Relaxed point defects in Y3ZrPt12 (P4/mmm)

Each is one defect in a periodic cell, named by the atoms that it adds and removes. Nearby atoms may have rearranged, and its site needn't be the most stable one. Unless it was free, the lattice is the bulk crystal's, which may come from another functional.

One interstitial He atom (HePt24Y6Zr2), relaxed in r2SCAN with the lattice free:
33
Lattice="-4.0903 -4.0947 0 -4.0903 0 16.4395 0 0 -32.879" pbc="T T T"
Pt -4.088 -2.055 -22.726
Pt -2.043 -0.008 -22.721
Pt -2.043 -2.042 -20.64
Y -0.01 -0.007 -20.621
Pt -2.043 -0.009 -18.578
Pt -4.089 -2.056 -18.533
Pt -6.133 -2.218 -16.441
Pt -2.043 -1.901 -16.441
Y -4.051 -0.009 -16.441
Y -0.035 -0.009 -16.441
Pt -4.089 -2.056 -14.349
Pt -2.043 -0.009 -14.303
Y -4.076 -0.007 -12.26
Y -0.01 -0.007 -12.26
Pt -6.133 -2.067 -12.242
Pt -2.043 -2.042 -12.242
Pt -4.088 -2.055 -10.155
Pt -2.043 -0.008 -10.16
Pt -6.133 -2.055 -8.221
Zr -4.088 -0.007 -8.221
Pt -4.088 -2.055 -6.286
Pt -2.043 -0.007 -6.28
Pt -2.043 -0.006 -2.273
Pt -4.087 -2.056 -2.093
He -2.043 -0.02 -0.001
Pt -4.087 -2.056 2.091
Pt -2.043 -0.006 2.27
Pt -4.088 -2.055 6.284
Pt -2.043 -0.007 6.277
Pt -6.133 -2.055 8.219
Zr -4.088 -0.007 8.219
Pt -6.133 -2.067 12.24
Y -4.076 -0.007 12.258
